Relaxed surfaces of CuAuAg2Sb4Li8 (I-42m)

Miller indices refer to the conventional cell with roughly a = 6.5 Å, c = 13.0 Å. A slab's termination, or an adsorbate's site, needn't be the most stable one. Unless it was free, the lattice is the bulk crystal's, which may come from another functional.

A (112) slab (6 Ag, 3 Au, 3 Cu, 24 Li and 12 Sb atoms), relaxed in r2SCAN with the first 20 atoms held:
48
Lattice="8.0035 0 0 0 9.1965 0 0 0 25.5678" pbc="T T F"
Li 5.454 0 10.841
Li 1.272 2.224 10.806
Li 1.272 6.973 10.806
Li 5.367 4.598 10.964
Li 2.529 4.598 11.688
Li 6.683 2.299 11.795
Li 6.683 6.897 11.795
Li 2.833 0 11.902
Sb 0.045 0 12.61
Sb 4.063 2.417 12.765
Sb 7.913 4.598 12.803
Sb 4.063 6.78 12.765
Au 5.362 0 13.677
Ag 1.36 2.299 13.677
Cu 5.362 4.598 13.677
Ag 1.36 6.897 13.677
Li 6.633 2.374 14.569
Li 2.812 4.598 14.604
Li 6.633 6.822 14.569
Li 2.726 0 14.727
Li 7.976 0 7.633
Li 4.988 0 8.129
Li 1.39 2.522 8.113
Li 1.39 6.675 8.113
Li 5.543 4.598 8.198
Sb 2.416 0 9.035
Sb 6.738 2.151 8.951
Sb 2.785 4.598 8.976
Sb 6.738 7.045 8.951
Ag 4.022 2.234 9.822
Ag 4.022 6.963 9.822
Au 0.057 4.598 9.878
Cu 7.942 0 10.073
Li 7.809 0 15.432
Li 4.098 2.159 15.56
Li 4.098 7.038 15.56
Li 0.145 4.598 15.935
Sb 5.359 4.598 16.523
Sb 1.425 2.16 16.732
Sb 1.425 7.036 16.732
Au 2.68 4.598 17.108
Cu 2.734 0 17.247
Ag 6.717 2.306 17.221
Ag 6.717 6.891 17.221
Sb 5.265 0 17.382
Li 0.103 0 18.209
Li 3.926 2.408 18.229
Li 3.926 6.789 18.229

A (112) slab (6 Ag, 3 Au, 3 Cu, 24 Li and 12 Sb atoms), relaxed in r2SCAN with the first 20 atoms held:
48
Lattice="8.0035 0 0 0 9.1965 0 0 0 25.5678" pbc="T T F"
Li 5.454 0 10.841
Li 1.272 2.224 10.806
Li 1.272 6.973 10.806
Li 5.367 4.598 10.964
Li 2.529 4.598 11.688
Li 6.683 2.299 11.795
Li 6.683 6.897 11.795
Li 2.833 0 11.902
Sb 0.045 0 12.61
Sb 4.063 2.417 12.765
Sb 7.913 4.598 12.803
Sb 4.063 6.78 12.765
Au 5.362 0 13.677
Ag 1.36 2.299 13.677
Cu 5.362 4.598 13.677
Ag 1.36 6.897 13.677
Li 6.633 2.374 14.569
Li 2.812 4.598 14.604
Li 6.633 6.822 14.569
Li 2.726 0 14.727
Li 7.977 0 7.63
Li 4.987 0 8.123
Li 1.389 2.524 8.108
Li 1.389 6.672 8.108
Li 5.538 4.598 8.196
Sb 2.417 0 9.029
Sb 6.738 2.148 8.954
Sb 2.784 4.598 8.976
Sb 6.738 7.049 8.954
Ag 4.018 2.233 9.819
Ag 4.018 6.964 9.819
Au 0.046 4.598 9.869
Cu 7.944 0 10.072
Li 7.84 0 15.419
Li 4.081 2.192 15.543
Li 4.081 7.005 15.543
Li 0.161 4.598 15.939
Sb 5.375 4.598 16.527
Sb 1.438 2.163 16.751
Sb 1.438 7.034 16.751
Au 2.696 4.598 17.109
Cu 2.74 0 17.233
Sb 5.28 0 17.216
Ag 6.733 2.311 17.217
Ag 6.733 6.886 17.217
Li 0.106 0 18.19
Li 3.955 2.398 18.206
Li 3.955 6.798 18.206

A (102) slab (10 Ag, 5 Au, 5 Cu, 40 Li and 20 Sb atoms), relaxed in r2SCAN:
80
Lattice="6.5029 0 0 0 18.4607 0 0 0 23.8919" pbc="T T F"
Sb 1.745 13.937 6.851
Sb 1.855 4.599 7.032
Li 0.298 2.464 7.114
Li 0.325 6.847 7.166
Li 0.327 11.69 7.193
Li 4.676 13.85 7.296
Sb 1.622 0.173 7.404
Li 0.259 16.244 7.383
Li 4.661 4.625 7.463
Sb 1.494 9.303 7.455
Li 4.878 0.157 7.628
Ag 3.055 7.018 7.648
Li 4.895 9.38 7.58
Ag 3.03 16.26 7.616
Cu 2.98 2.368 7.764
Au 2.995 11.631 7.769
Ag 0.192 13.975 9.324
Ag 0.187 4.756 9.413
Li 3.077 13.861 9.405
Sb 4.906 2.471 9.484
Li 3.083 4.776 9.638
Sb 5.023 7.092 9.576
Sb 5.047 11.6 9.602
Li 3.262 0.147 9.736
Li 1.473 2.307 9.724
Li 3.239 9.365 9.687
Sb 4.879 16.195 9.667
Li 1.527 7.212 9.819
Cu 6.496 9.325 9.759
Li 1.454 11.485 9.829
Au 6.457 0.085 9.907
Li 1.606 16.392 9.865
Li 4.838 14.017 11.71
Li 6.406 2.253 11.847
Sb 1.742 14.016 11.819
Ag 3.325 2.397 11.937
Li 4.932 4.73 11.851
Au 3.331 7.007 11.946
Li 6.446 7.007 11.946
Sb 1.555 9.343 11.935
Cu 3.299 16.238 11.946
Li 6.46 16.238 11.946
Sb 1.555 4.671 11.957
Li 4.932 9.285 12.04
Ag 3.325 11.617 11.955
Li 6.406 11.761 12.045
Sb 1.742 -0.002 12.073
Li 4.838 18.458 12.182
Au 6.457 13.929 13.985
Li 1.606 16.083 14.027
Li 1.454 2.53 14.063
Cu 6.496 4.689 14.133
Li 1.527 6.802 14.073
Li 3.239 4.65 14.205
Li 1.473 11.707 14.167
Li 3.262 13.867 14.156
Sb 4.879 16.281 14.225
Sb 5.047 2.414 14.29
Sb 5.023 6.922 14.316
Li 3.083 9.238 14.254
Sb 4.906 11.543 14.408
Li 3.077 0.153 14.487
Ag 0.187 9.258 14.479
Ag 0.192 0.04 14.568
Au 2.995 2.383 16.123
Cu 2.98 11.646 16.128
Ag 3.055 6.996 16.244
Li 4.895 4.634 16.312
Li 4.878 13.858 16.264
Ag 3.03 16.216 16.276
Sb 1.494 4.712 16.437
Li 4.661 9.389 16.429
Sb 1.622 13.842 16.488
Li 0.259 16.231 16.509
Li 4.676 0.164 16.596
Li 0.327 2.324 16.698
Li 0.325 7.167 16.726
Li 0.298 11.551 16.778
Sb 1.855 9.416 16.859
Sb 1.745 0.077 17.041

A (112) slab (12 Ag, 6 Au, 6 Cu, 48 Li and 24 Sb atoms), relaxed in r2SCAN with the first 40 atoms held:
96
Lattice="9.1965 0 0 0 16.0069 0 0 0 25.6908" pbc="T T F"
Li 0 2.55 10.841
Li 2.224 6.732 10.806
Li 6.973 6.732 10.806
Li 0 10.553 10.841
Li 2.224 14.735 10.806
Li 6.973 14.735 10.806
Li 4.598 2.636 10.964
Li 4.598 10.639 10.964
Li 4.598 5.475 11.688
Li 4.598 13.478 11.688
Li 2.299 1.321 11.795
Li 6.897 1.321 11.795
Li 2.299 9.324 11.795
Li 6.897 9.324 11.795
Li 0 5.171 11.902
Li 0 13.174 11.902
Sb 0 7.958 12.61
Sb 0 15.962 12.61
Sb 4.598 0.09 12.803
Sb 2.417 3.94 12.765
Sb 6.78 3.94 12.765
Sb 4.598 8.093 12.803
Sb 2.417 11.944 12.765
Sb 6.78 11.944 12.765
Au 0 2.642 13.677
Cu 4.598 2.642 13.677
Ag 2.299 6.644 13.677
Ag 6.897 6.644 13.677
Au 0 10.645 13.677
Cu 4.598 10.645 13.677
Ag 2.299 14.647 13.677
Ag 6.897 14.647 13.677
Li 2.374 1.37 14.569
Li 6.822 1.37 14.569
Li 4.598 5.192 14.604
Li 2.374 9.373 14.569
Li 6.822 9.373 14.569
Li 4.598 13.195 14.604
Li 0 5.278 14.727
Li 0 13.281 14.727
Li 0 8.012 7.626
Li 0 2.831 8.087
Li 2.521 6.592 8.091
Li 6.675 6.592 8.091
Li 0 11.027 8.102
Li 2.322 14.688 8.05
Li 6.875 14.688 8.05
Li 4.598 2.425 8.173
Li 4.598 10.57 8.199
Sb 4.598 13.331 8.931
Sb 2.179 1.275 9.015
Sb 7.017 1.275 9.015
Sb 4.598 5.201 8.993
Sb 0 5.553 9.005
Sb 2.151 9.263 8.958
Sb 7.046 9.263 8.958
Sb 0 13.51 9.138
Au 4.598 7.95 9.682
Cu 0 0.034 9.847
Ag 2.227 3.978 9.82
Ag 6.97 3.978 9.82
Ag 2.292 11.983 9.799
Ag 6.905 11.983 9.799
Au 4.598 0.016 9.897
Cu 0 8.04 10.07
Li 0 8.161 15.388
Li 0 0.211 15.467
Li 2.239 11.954 15.539
Li 6.958 11.954 15.539
Li 2.111 3.866 15.62
Li 7.086 3.866 15.62
Li 4.598 7.825 15.593
Li 4.598 15.868 15.91
Sb 4.598 2.656 16.435
Sb 2.168 6.573 16.727
Sb 7.028 6.573 16.727
Sb 4.598 10.595 16.68
Sb 2.165 14.584 16.774
Sb 7.032 14.584 16.774
Sb 0 10.737 17.043
Au 4.598 13.32 17.116
Ag 2.312 1.307 17.227
Ag 6.884 1.307 17.227
Cu 0 13.281 17.23
Cu 0 5.272 17.26
Au 4.598 5.302 17.331
Ag 2.288 9.262 17.252
Ag 6.909 9.262 17.252
Sb 0 2.752 17.531
Li 0 7.893 18.14
Li 2.351 12.058 18.205
Li 6.846 12.058 18.205
Li 2.492 4.09 18.342
Li 6.705 4.09 18.342
Li 4.598 7.715 18.295
Li 0 15.903 18.252

A (110) slab (6 Ag, 3 Au, 3 Cu, 24 Li and 12 Sb atoms), relaxed in r2SCAN with the first 16 atoms held:
48
Lattice="8.0035 0 0 -2.7197 7.5272 0 0 0 26.0135" pbc="T T F"
Sb 3.94 2.852 11.798
Li 1.37 4.656 11.841
Ag 4.002 0 11.916
Li 1.321 1.882 11.916
Ag -1.36 3.764 11.916
Li 3.963 5.645 11.916
Li 6.732 0.893 11.991
Sb -1.421 6.616 12.034
Cu 0 0 14.215
Li 2.55 0.928 14.215
Li 5.171 1.989 14.215
Sb -0.045 2.697 14.215
Au 2.642 3.764 14.215
Li 5.278 4.814 14.215
Li 0.113 5.539 14.215
Sb 2.732 6.653 14.215
Li 1.533 1.756 7.043
Li 4.153 5.489 7.043
Sb -1.428 6.62 7.14
Sb 3.928 2.861 7.368
Li 6.698 0.917 7.531
Ag 3.831 0.106 7.584
Ag 6.486 3.888 7.584
Li 1.254 4.738 7.565
Sb 0.117 2.843 9.537
Sb 2.65 6.451 9.537
Li 2.538 1.132 9.644
Li 5.353 1.861 9.621
Cu 2.666 3.746 9.634
Li 5.081 4.756 9.644
Li -0.25 5.793 9.623
Au -2.643 7.473 9.665
Li 6.576 1.002 16.278
Li 1.304 4.703 16.366
Sb -1.353 6.568 16.406
Li 1.227 1.927 16.562
Ag -1.299 3.727 16.626
Li 3.888 5.718 16.562
Ag 1.338 7.482 16.626
Sb 3.978 2.826 16.7
Au 7.787 0.152 18.363
Cu 2.394 3.938 18.442
Li 2.467 1.107 18.718
Li 5.081 4.831 18.718
Li 0.123 5.532 18.705
Li 5.632 1.664 18.924
Sb 0.116 2.833 19.029
Sb 2.659 6.455 19.029

A (111) slab (10 Ag, 5 Au, 5 Cu, 40 Li and 20 Sb atoms), relaxed in r2SCAN with the first 32 atoms held:
80
Lattice="9.1965 0 0 -4.5983 13.8849 0 0 0 25.9494" pbc="T T F"
Sb 0 13.137 10.93
Li 2.224 6.124 11.03
Li 6.973 6.124 11.03
Sb 4.598 13.059 11.152
Li 4.598 7.573 11.539
Ag 2.299 0.806 11.6
Ag 6.897 0.806 11.6
Li 0 7.924 11.662
Li 0 2.455 12.1
Li 4.598 2.406 12.241
Sb -2.417 9.342 12.16
Sb 2.417 9.342 12.16
Li 2.299 3.897 12.685
Li 6.897 3.897 12.685
Au 0 10.839 12.685
Cu 4.598 10.839 12.685
Sb 0 5.433 13.099
Li -2.374 12.306 13.2
Li 2.374 12.306 13.2
Sb 4.598 5.355 13.322
Li 0 13.754 13.708
Li 0 0.22 13.831
Ag -2.299 6.987 13.77
Ag 2.299 6.987 13.77
Sb 2.417 1.638 14.329
Sb 6.78 1.638 14.329
Li 4.598 8.636 14.269
Li 0 8.587 14.411
Au 0 3.135 14.854
Cu 4.598 3.135 14.854
Li -2.299 10.078 14.854
Li 2.299 10.078 14.854
Li 0 9.188 7.313
Li 4.598 9.46 7.276
Sb -2.183 11.004 7.625
Sb 2.183 11.004 7.625
Li 2.302 5.472 8.327
Li 6.895 5.472 8.327
Cu 0 11.935 8.635
Au 4.598 11.889 8.623
Sb 4.598 6.984 8.825
Li -2.266 13.574 8.931
Li 2.266 13.574 8.931
Sb 0 6.912 9.038
Ag -2.292 8.557 9.154
Ag 2.292 8.557 9.154
Li 0 1.633 9.517
Li 4.598 1.984 9.483
Sb 2.203 3.161 9.983
Sb 6.993 3.161 9.983
Li 0 9.864 9.988
Li 4.598 9.766 10.075
Cu 0 4.62 10.427
Li -2.306 11.441 10.404
Li 2.306 11.441 10.404
Au 4.598 4.699 10.516
Li 2.379 4.49 15.204
Li 6.818 4.49 15.204
Sb 4.598 11.694 15.501
Li 0 5.937 15.82
Sb 0 11.647 15.837
Ag -2.289 13.197 15.811
Ag 2.289 13.197 15.811
Li 4.598 6.226 15.907
Li 4.598 0.938 16.34
Li 0 0.953 16.445
Sb -2.18 7.899 16.816
Sb 2.18 7.899 16.816
Au 4.598 9.212 16.793
Cu 0 9.277 16.824
Li 2.303 2.498 17.157
Li 6.893 2.498 17.157
Li -2.372 10.786 17.426
Li 2.372 10.786 17.426
Sb 4.598 3.832 17.52
Sb 0 3.76 17.746
Ag 2.288 5.302 17.705
Ag 6.909 5.302 17.705
Li 0 6.778 18.407
Li 4.598 6.905 18.401
